Relaxed structures: Fm-3m Au(110) on Fm-3m Fe3Si(110)

2 cells of Au(110) on 1 of Fe3Si(110), with [001] along [1-10]; the film is strained by −3.5% and −3.5% in the plane and +6.0% along its normal. The learned potential PET-MAD placed the film on the substrate, for up to three pairs of terminations. DFT then relaxed up to 6 Å on each side of the interface, with the rest of the substrate held and the rest of the film rigid, and the same atoms of each slab alone.

The interface (Au16Fe18Si6), relaxed in r2SCAN+rVV10:
40
Lattice="3.9658 0 0 0 5.6085 0 0 0 36" pbc="T T F"
Si 1.983 0 6.557
Fe 0 1.402 6.557
Fe 1.983 2.804 6.557
Fe 0 4.206 6.557
Fe 0 0 8.54
Fe 1.983 1.402 8.54
Si 0 2.804 8.54
Fe 1.983 4.206 8.54
Si 1.983 0 10.523
Fe 0 1.402 10.523
Fe 1.983 2.804 10.523
Fe 0 4.206 10.523
Fe 0.001 0.001 12.496
Fe 1.984 1.402 12.512
Si 0.002 2.805 12.521
Fe 1.984 4.208 12.512
Si 1.984 0.001 14.517
Fe 0.001 1.378 14.485
Fe 1.984 2.805 14.473
Fe 0.001 4.233 14.485
Si 3.964 2.806 16.381
Fe 3.965 0.001 16.483
Fe 1.981 1.468 16.519
Fe 1.981 4.143 16.519
Au 2.005 0.002 18.639
Au 2.017 2.806 18.746
Au 0.026 1.393 20.22
Au 0.026 4.22 20.22
Au 2.007 0.002 21.762
Au 2.007 2.807 21.764
Au 0.022 1.403 23.301
Au 0.022 4.21 23.301
Au 2.005 0.003 24.832
Au 2.005 2.807 24.832
Au 0.022 1.405 26.368
Au 0.022 4.21 26.368
Au 2.006 0 27.984
Au 2.006 2.805 27.984
Au 0.026 1.402 29.411
Au 0.026 4.206 29.411

The strained slab of Fm-3m Au(110) alone (Au16), relaxed in r2SCAN+rVV10:
16
Lattice="3.9658 0 0 0 5.6085 0 0 0 24" pbc="T T F"
Au 2.008 2.803 6.681
Au 2.008 5.607 6.681
Au 0.025 1.401 8.105
Au 0.025 4.205 8.105
Au 2.007 2.803 9.708
Au 2.007 5.607 9.708
Au 0.024 1.401 11.223
Au 0.024 4.205 11.223
Au 2.007 2.803 12.783
Au 2.007 5.607 12.783
Au 0.024 1.402 14.318
Au 0.024 4.206 14.318
Au 2.008 2.801 15.935
Au 2.008 5.605 15.935
Au 0.028 1.398 17.361
Au 0.028 4.202 17.361
